Relaxed structures: amorphous Si80Sr12Ca8 oxide

A learned potential made each cell by melting and quenching, and DFT then relaxed it at 0 K.

A cell of the glass, with its volume free (Ca3O65Si29Sr4), relaxed in r2SCAN+rVV10:
101
Lattice="11.4655 0 0 0 11.4655 0 0 0 11.4655" pbc="T T T"
O 3.281 2.552 0.187
Sr 8.906 0.336 0.284
O 4.303 4.989 0.267
Sr 9.123 6.731 0.753
O 11.021 4.842 0.876
Si 1.094 10.275 0.892
O 2.09 0.021 0.965
O 6.252 10.245 0.964
Si 2.971 5.52 1.062
O 7.154 1.887 1.219
O 9.597 2.693 1.206
Si 8.002 3.198 1.28
O 0.785 2.492 1.387
O 11.006 10.537 1.433
Si 2.404 2.655 1.586
O 7.249 7.802 1.634
O 1.7 8.94 1.573
Si 10.977 3.432 1.682
Sr 4.257 0.012 1.786
O 3.236 6.842 1.898
O 2.536 4.275 2.047
Si 7.12 9.299 2.041
O 8.561 10.137 2.127
O 10.256 8.082 2.356
O 7.832 4.267 2.512
Si 10.112 9.624 2.507
Si 2.51 8.093 2.689
O 3.125 1.861 2.75
O 3.824 9.044 3.105
O 10.806 3.77 3.24
O 6.31 9.62 3.432
O 1.671 7.667 3.933
O 10.466 10.375 3.938
Si 7.406 4.594 4.038
O 5.838 5.005 4.175
Si 5.035 8.972 4.194
O 0.073 1.448 4.299
O 8.985 1.032 4.641
Si 11.372 3.068 4.603
Sr 3.44 3.342 4.555
Si 10.464 0.295 4.715
O 8.45 5.649 4.654
O 5.398 7.53 4.828
O 7.491 3.234 4.987
O 1.178 3.844 5.101
O 3.524 5.687 5.291
Si 5.056 6.017 5.266
Ca 1.224 6.149 5.312
O 4.659 9.96 5.414
Si 8.742 2.349 5.538
O 10.099 3.201 5.641
O 8.223 8.029 5.625
O 5.471 1.017 5.758
Si 8.986 6.595 5.864
O 10.536 6.678 6.21
O 7.131 10.461 6.236
O 10.717 0.021 6.296
Si 5.557 10.996 6.288
O 5.866 5.553 6.663
Si 7.873 9.14 6.752
Ca 5.963 2.705 6.946
O 3.885 3.324 6.88
O 8.284 2.013 7.082
O 8.347 6.041 7.336
O 9.372 9.435 7.389
Si 10.316 10.718 7.637
O 5.034 10.831 7.842
Si 6.876 5.637 7.921
O 6.996 8.502 7.922
O 1.61 2.601 8.092
Si 3.203 2.896 8.228
O 0.178 10.174 8.359
Si 9.095 1.796 8.485
O 10.441 2.676 8.545
O 9.531 0.259 8.632
O 7.052 4.132 8.593
Ca 10.18 7.367 8.555
O 4.031 1.573 8.759
O 2.611 10.866 9.007
Si 4.121 11.443 9.02
Si 0.454 2.468 9.209
O 6.359 6.448 9.196
O 3.448 3.981 9.422
Si 7.012 7.936 9.462
Si 1.093 10.882 9.53
O 8.098 2.151 9.717
O 0.546 0.947 9.805
O 8.502 7.772 10.01
Si 7.144 3.435 10.095
O 10.998 6.123 10.077
O 7.501 10.846 10.173
O 0.607 3.629 10.302
O 5.898 8.726 10.314
O 5.644 3.047 10.49
O 4.803 11.125 10.471
Si 4.174 3.647 10.83
O 0.804 9.916 10.771
Si 6.187 10.257 10.776
Si 0.394 5.126 10.933
O 7.85 4.177 11.366
O 1.828 5.712 11.392

A cell of the glass, with its volume free (Ca3O63Si28Sr4), relaxed in r2SCAN+rVV10:
98
Lattice="11.333 0 0 0 11.333 0 0 0 11.333" pbc="T T T"
O 10.808 0.508 0.023
O 10.5 7.542 0.029
O 9.131 9.838 0.08
Si 6.795 6.061 0.327
Si 10.643 3.404 0.443
O 2.558 1.426 0.522
O 3.168 4.043 0.545
O 1.337 6.311 0.517
Si 3.391 8.899 0.554
O 6.458 0.257 0.844
O 7.185 2.806 0.824
O 10.49 4.964 0.902
O 4.848 9.557 0.906
O 2.322 10.108 0.897
O 5.48 5.61 1.051
O 7.951 6.834 1.156
Si 2.283 0.239 1.546
Si 10.764 0.849 1.597
O 3.162 7.62 1.578
Si 6.587 1.618 1.683
O 10.56 2.448 1.774
Si 1.813 6.801 2.048
O 0.842 0.417 2.307
O 5.116 2.076 2.33
O 9.628 0.053 2.388
O 8.286 9.055 2.491
Si 8.236 7.451 2.595
O 0.734 7.88 2.647
Sr 4.228 4.574 2.733
O 3.259 0.312 2.88
O 7.477 1.398 3.021
O 2.014 5.612 3.086
O 9.666 7.047 3.264
Si 9.15 10.155 3.274
Si 4.434 1.201 3.531
O 6.998 6.967 3.516
Si 10.926 7.936 3.771
O 10.494 9.499 3.949
O 5.537 0.247 4.243
Si 7.15 0.537 4.353
O 3.11 8.86 4.402
O 8.176 10.653 4.457
O 3.814 2.274 4.615
O 6.548 3.75 4.722
O 9.23 4.66 4.655
O 4.774 6.753 4.927
Sr 1.748 10.679 4.856
Ca 0.052 4.955 4.958
Si 6.359 7.131 4.977
O 0.025 7.379 5.238
Si 7.86 4.653 5.37
Si 3.584 7.811 5.469
O 6.562 8.601 5.602
O 7.437 1.373 5.7
O 7.171 6.052 5.908
Si 6.649 2.728 6.032
O 2.373 6.91 6.11
Si 3.717 2.081 6.302
O 3.043 0.678 6.571
Si 1.038 7.785 6.552
O 1.325 9.33 6.73
O 5.301 2.308 6.797
O 7.71 3.726 6.79
O 4.268 8.53 6.816
O 3.005 3.379 6.978
Si 5.814 9.071 6.986
O 11.279 4.661 7.091
O 5.811 10.574 7.405
O 0.434 7.117 7.885
O 6.462 8.077 8.139
Si 0.456 5.527 8.305
Si 3.115 3.989 8.51
Sr 6.687 5.202 8.471
Sr 3.16 10.267 8.489
Ca 6.704 0.728 8.82
O 1.983 5.138 8.778
O 4.456 4.779 8.878
O 7.045 2.874 9.435
O 8.775 0.446 9.5
O 2.81 2.749 9.548
O 8.584 7.951 9.609
O 10.666 9.744 9.615
O 11.005 5.541 9.748
Si 6.998 8.282 9.652
O 4.753 0.024 10.128
O 6.668 9.691 10.316
O 6.265 7.044 10.427
O 3.312 8.399 10.375
Si 9.791 10.99 10.377
Si 9.772 8.659 10.482
Si 7.822 3.311 10.736
Ca 3.65 6.047 10.72
O 9.419 3.047 10.792
O 7.625 4.951 10.802
Si 2.365 2.897 11.127
O 0.748 3.17 11.093
Si 5.601 10.572 11.214
Si 11.166 6.081 11.259

A cell of the glass, with its volume free (Ca3O64Si28Sr5), relaxed in r2SCAN+rVV10:
100
Lattice="11.139 0 0 0 11.139 0 0 0 11.139" pbc="T T T"
O 7.122 11.099 0.005
O 9.853 8.304 0.162
O 2.582 9.924 0.199
O 9.757 0.787 0.331
Si 6.73 3.642 0.351
O 7.856 4.816 0.553
O 1.834 5.65 0.59
Ca 3.165 7.694 0.652
O 7.203 2.207 0.853
O 5.325 4.01 1.099
Si 5.772 9.004 1.186
O 0.995 1.51 1.395
O 10.354 5.412 1.37
O 7.339 8.644 1.412
Si 10.838 0.597 1.512
Si 6.494 0.751 1.47
Si 10.585 8.707 1.537
O 0.079 10.163 1.574
O 5.427 10.536 1.599
Si 0.71 5.989 1.666
O 0.655 7.628 1.719
Ca 3.211 0.315 1.751
Si 8.808 5.182 1.804
O 3.078 2.892 2.172
Si 4.646 3.095 2.333
O 4.92 8.105 2.34
O 5.359 1.642 2.377
O 7.636 0.299 2.565
O 8.192 6.433 2.613
Si 8.024 8.04 2.729
O 8.718 3.919 2.796
O 9.549 8.6 2.823
O 10.12 0.987 2.941
O 1.121 5.505 3.205
Si 8.687 0.746 3.677
Sr 1.093 2.649 3.716
O 4.895 3.852 3.747
O 2.648 10.449 3.712
Si 5.408 7.924 3.908
O 7 8.359 3.97
O 2.011 7.86 4.096
O 5.387 6.359 4.242
Si 8.413 3.681 4.366
O 8.211 2.095 4.467
Si 1.458 6.422 4.536
Si 2.807 9.21 4.661
Si 5.559 4.859 4.787
O 8.696 10.686 4.808
O 4.391 8.728 4.867
O 7.127 4.476 4.956
O 9.728 4.283 5.102
O 10.933 1.811 5.395
O 2.542 5.67 5.429
O 0.051 6.526 5.385
O 6.525 0.497 6.112
Si 10.137 5.461 6.132
O 2.135 9.32 6.187
O 4.847 4.824 6.255
Si 7.948 10.883 6.272
Sr 9.916 8.592 6.4
O 4.622 2.078 6.46
O 2.494 3.383 6.464
O 2.36 0.725 6.562
O 8.921 6.347 6.622
Si 10.492 1.176 6.747
Si 3.232 4.873 6.676
O 0.021 10.786 6.884
O 8.925 0.825 6.999
Si 5.998 1.621 7.112
Si 3.125 2.031 7.059
O 7.763 9.522 7.065
Si 1.61 10.538 7.121
O 11.02 4.786 7.326
O 7.032 2.843 7.422
O 10.911 2.133 8.019
O 3.044 5.377 8.14
Sr 7.254 5.921 8.222
Si 10.659 3.661 8.498
O 5.746 1.026 8.625
O 3.25 1.91 8.686
O 9.005 3.938 8.658
O 10.458 8.068 8.714
O 1.718 10.293 8.701
Si 7.774 2.891 8.878
Sr 1.132 6.385 9.157
Ca 6.463 9.556 9.23
O 4.141 10.453 9.247
Si 4.339 0.929 9.495
O 8.355 1.552 9.467
O 7.9 7.776 9.489
O 2.778 8.035 9.607
Si 9.318 8.51 9.748
O 8.945 10.14 9.653
O 6.665 3.661 9.829
O 0.358 4.052 9.767
Si 2.771 9.621 9.777
Si 8.573 0.336 10.499
O 5.251 8.498 10.924
O 4.247 1.433 10.979
Sr 2.241 3.152 10.982

A cell of the glass, with its volume free (Ca3O65Si29Sr4), relaxed in r2SCAN+rVV10:
101
Lattice="11.1832 0 0 0 11.1832 0 0 0 11.1832" pbc="T T T"
O 7.307 9.313 0.009
Sr 5.218 0.465 0.322
O 9.873 8.773 0.406
O 3.003 0.016 0.811
O 5.381 7.858 0.777
Si 0.228 8.516 0.817
O 9.862 2.778 0.991
Si 5.835 4.16 1.023
Si 8.507 9.257 1.104
O 7.42 3.961 1.222
O 0.877 9.822 1.512
O 5.056 5.383 1.693
O 8.725 10.733 1.706
O 5.226 2.839 1.835
Si 8.705 3.255 1.985
Si 4.959 6.943 2.009
O 0.251 7.366 1.968
Si 2.104 10.75 2.021
O 8.092 8.148 2.251
O 3.489 7.395 2.503
O 1.39 0.847 2.811
O 8.251 1.934 2.786
O 6.437 11.169 2.909
Si 8 0.338 2.952
O 9.281 4.395 2.97
O 3.017 9.941 3.141
O 5.978 7.015 3.304
Si 4.819 2.788 3.408
Si 0.111 7.625 3.546
O 3.691 1.628 3.642
Si 7.484 7.558 3.608
Si 3.023 8.382 3.713
O 10.198 8.786 3.836
Si 2.065 1.78 3.939
O 4.187 4.194 3.937
O 1.731 3.379 3.997
O 10.868 6.233 4.203
O 1.482 8.166 4.209
Si 9.563 5.284 4.268
O 8.869 11.029 4.285
O 6.056 2.459 4.374
O 8.282 6.345 4.35
O 7.146 8.703 4.721
Si 2.756 4.415 4.76
Sr 4.987 10.709 4.796
O 2.609 5.966 4.925
Si 9.882 9.942 4.925
O 3.998 8.365 4.962
O 1.79 1.246 5.429
Ca 5.098 6.047 5.433
O 9.924 4.267 5.464
O 0.078 10.544 5.462
Si 6.104 2.738 5.996
Si 7.609 9.078 6.241
O 9.207 9.185 6.219
O 3.135 3.92 6.269
O 6.162 4.285 6.326
Si 1.065 0.194 6.414
O 4.88 1.625 6.471
O 6.99 10.555 6.503
O 7.404 1.953 6.568
Ca 2.361 7.461 6.615
O 2.258 10.388 6.933
Si 10.377 4.236 7.034
O 6.897 8.021 7.233
O 4.648 9.506 7.286
O 0.839 4.105 7.429
O 4.544 6.871 7.442
Si 7.316 0.637 7.507
O 0.24 0.901 7.598
O 9.726 2.843 7.56
Si 2.403 3.645 7.688
O 9.806 5.519 7.748
Si 5.374 8.143 7.903
O 2.802 2.103 8.015
O 8.801 0.419 8.109
Si 4.545 1.532 8.111
Si 3.359 10.067 8.109
O 0.775 7.593 8.213
Si 10.047 1.441 8.285
O 6.12 0.755 8.581
O 5.134 2.986 8.616
Sr 7.549 4.98 8.744
O 3.817 0.199 8.91
O 3.057 4.472 8.98
O 2.849 8.838 8.997
Si 1.197 8.693 9.313
Ca 0.041 5.739 9.534
O 5.557 8.522 9.459
O 0.693 10.167 9.533
Si 4.209 3.592 9.823
O 10.262 1.713 9.86
O 9.369 4.334 10.121
Sr 1.636 1.193 10.236
O 7.271 6.689 10.356
O 0.686 3.631 10.511
O 5.428 4.348 10.645
O 3.732 2.381 10.718
Si 10.338 3.202 10.667
O 0.998 7.834 10.748
Si 6.452 7.969 10.704

A cell of the glass, with its volume free (Ca3O65Si29Sr4), relaxed in r2SCAN+rVV10:
101
Lattice="11.2829 0 0 0 11.2829 0 0 0 11.2829" pbc="T T T"
O 7.34 4.964 0.09
O 10.281 5.951 0.13
O 8.732 1.293 0.328
Sr 9.124 3.607 0.29
O 2.501 8.564 0.298
Si 0.518 5.4 0.467
Si 3.71 9.659 0.481
Si 6.252 5.992 0.574
O 3.166 11.056 0.917
Ca 1.995 1.488 1.045
O 3.212 3.343 1.036
O 4.787 5.351 0.95
O 9.308 8.255 1.25
O 4.788 8.921 1.481
O 6.646 6.964 1.8
Si 8.717 1.019 1.888
Si 4.29 4.107 1.915
O 0.655 5.558 2.049
O 9.302 10.8 2.124
O 5.668 3.299 2.286
Si 5.962 8.315 2.366
Si 8.813 9.291 2.395
O 7.234 1.172 2.519
O 9.723 2.227 2.561
O 7.216 9.315 2.641
O 0.662 0.865 2.741
O 4.57 1.098 3.127
Si 5.957 1.957 3.131
O 3.715 4.663 3.348
Si 0.632 6.313 3.52
Si 10.909 1.687 3.618
O 1.331 7.737 3.572
O 9.619 8.862 3.762
O 5.414 7.83 3.869
O 3.328 10.048 3.867
O 10.389 6.376 4.1
Sr 0.744 10.08 4.209
Si 3.902 0.163 4.304
O 7.889 6.986 4.313
O 9.961 0.748 4.546
O 1.364 5.212 4.454
O 6.332 2.28 4.686
Si 2.867 4.748 4.718
Si 9.381 7.496 4.659
O 0.48 2.521 4.768
O 2.567 0.901 4.928
Ca 3.15 8.171 4.889
Si 6.527 7.432 5.019
O 5.095 0.113 5.437
Si 1.825 2.14 5.639
O 2.847 3.394 5.587
O 3.492 5.936 5.645
O 7.726 0.383 5.928
Si 6.285 1.141 5.854
Si 9.338 0.471 6.009
O 6.052 6.182 5.95
O 6.663 8.759 5.968
O 9.395 7.87 6.222
O 10.121 10.357 6.276
O 1.76 9.117 6.397
Si 4.617 6.272 6.77
O 4.456 7.915 6.942
O 9.786 1.6 7.08
O 1.551 1.663 7.173
O 5.959 1.853 7.258
Si 9.662 9.121 7.276
Si 5.803 8.798 7.352
O 8.669 4.101 7.5
Si 1.226 9.129 7.893
O 5.318 10.223 7.872
O 10.984 8.607 8.038
Si 9.205 2.757 8.073
O 4.671 5.49 8.101
O 8.576 9.726 8.244
Si 1.892 0.827 8.531
O 6.623 7.969 8.471
O 1.213 10.659 8.531
Sr 7.07 5.35 8.657
O 3.487 0.652 8.781
Si 6.34 2.076 8.826
O 1.559 4.163 8.836
O 7.998 1.979 8.933
O 1.98 8.177 9.019
Si 4.728 10.96 9.197
O 10.33 2.987 9.279
O 5.762 3.386 9.45
O 5.933 0.693 9.643
Si 0.622 3.233 9.645
O 1.29 1.701 9.82
Ca 8.235 11.125 9.946
Sr 3.638 4.514 9.965
O 8.604 7.419 10.11
Si 7.085 8.145 10.051
O 4.373 9.818 10.257
Si 1.517 7.867 10.537
O 6.009 7.003 10.591
O 11.221 8.256 10.787
O 7.121 9.499 10.824
O 1.609 6.243 10.895
Si 9.82 7.522 11.183
O 0.466 3.82 11.259

A cell of the glass, with its volume free (Ca2O65Si29Sr5), relaxed in r2SCAN+rVV10:
101
Lattice="11.4945 0 0 0 11.4945 0 0 0 11.4945" pbc="T T T"
O 6.458 2.001 0.016
O 10.73 5.641 0.126
Sr 8.331 8.567 0.36
O 2.086 9.958 0.439
O 6.2 6.436 0.636
O 8.944 1.704 0.905
O 7.215 11.169 0.921
O 2.772 1.811 0.98
O 5.309 4.089 0.962
Si 7.408 1.273 1.112
O 10.641 8.073 1.159
Si 5.63 10.613 1.164
O 11.426 1.551 1.546
Si 10.483 6.537 1.481
Ca 1.508 8.161 1.547
O 6.011 9.131 1.765
O 8.966 6.19 1.931
Si 6.004 5.478 1.982
O 4.729 0.047 2.058
Si 10.074 2.143 2.083
O 9.77 3.72 2.339
Ca 4.422 2.344 2.361
Sr 1.791 0.128 2.497
O 7.197 4.448 2.503
O 7.051 1.589 2.683
O 11.429 6.026 2.685
Si 8.715 4.857 2.828
O 4.6 5.318 2.83
O 6.555 6.847 3
O 2.359 6.487 3.068
Si 5.87 8.287 3.164
O 9.592 1.394 3.446
O 4.295 7.983 3.445
O 0.922 9.329 3.376
Si 3.845 6.449 3.695
O 2.688 2.15 3.79
Si 8.073 1.219 3.942
Si 1.019 6.011 3.863
O 1.303 4.51 4.334
O 8.976 5.179 4.385
O 6.373 9.17 4.403
O 7.982 11.182 4.401
Si 2.011 3.129 4.827
Si 0.548 8.796 4.85
O 0.775 7.113 4.994
O 7.734 2.301 5.063
O 10.394 8.787 5.147
O 3.957 5.965 5.24
O 5.681 3.871 5.267
Si 7.195 10.148 5.374
O 0.723 2.397 5.548
O 3.114 3.581 5.969
Si 4.387 4.581 5.977
Si 9.161 5.27 5.968
O 1.302 9.612 5.981
Si 6.918 3.21 6.104
O 8.124 9.228 6.307
O 6.257 11.113 6.29
O 10.587 4.587 6.413
Si 9.525 8.415 6.447
O 9.174 6.785 6.537
Si 11.245 3.106 6.649
O 7.945 4.381 6.68
O 9.974 2.139 6.804
O 6.316 2.185 7.227
O 4.96 4.843 7.461
Sr 1.278 11.27 7.453
Si 6.599 0.592 7.555
O 10.259 8.901 7.799
O 8.161 0.5 7.9
O 0.792 3.191 7.904
Si 9.55 1.334 8.178
O 10.736 0.305 8.46
O 5.641 0.025 8.726
O 2.836 4.859 8.817
Si 4.439 4.847 8.989
Si 1.497 4.009 9.117
O 9.393 2.384 9.392
Si 10.704 8.963 9.361
O 3.224 10.336 9.391
Sr 9.293 4.832 9.476
O 0.366 5.081 9.514
O 0.75 9.626 9.481
O 5.172 6.1 9.717
O 10.879 7.378 9.72
O 4.888 3.524 9.839
Si 4.538 11.23 9.858
O 7.81 6.932 10.084
O 3.904 1.175 10.212
O 1.845 2.957 10.267
O 9.736 9.753 10.349
O 1.472 0.444 10.433
Si 1.903 10.314 10.409
O 7.109 4.498 10.607
Si 6.564 6.106 10.582
Si 0.327 6.356 10.572
Sr 10.517 0.547 10.847
Si 2.519 1.652 10.939
Si 5.915 3.48 11.101
O 5.171 10.417 11.102
O 1.638 6.861 11.234
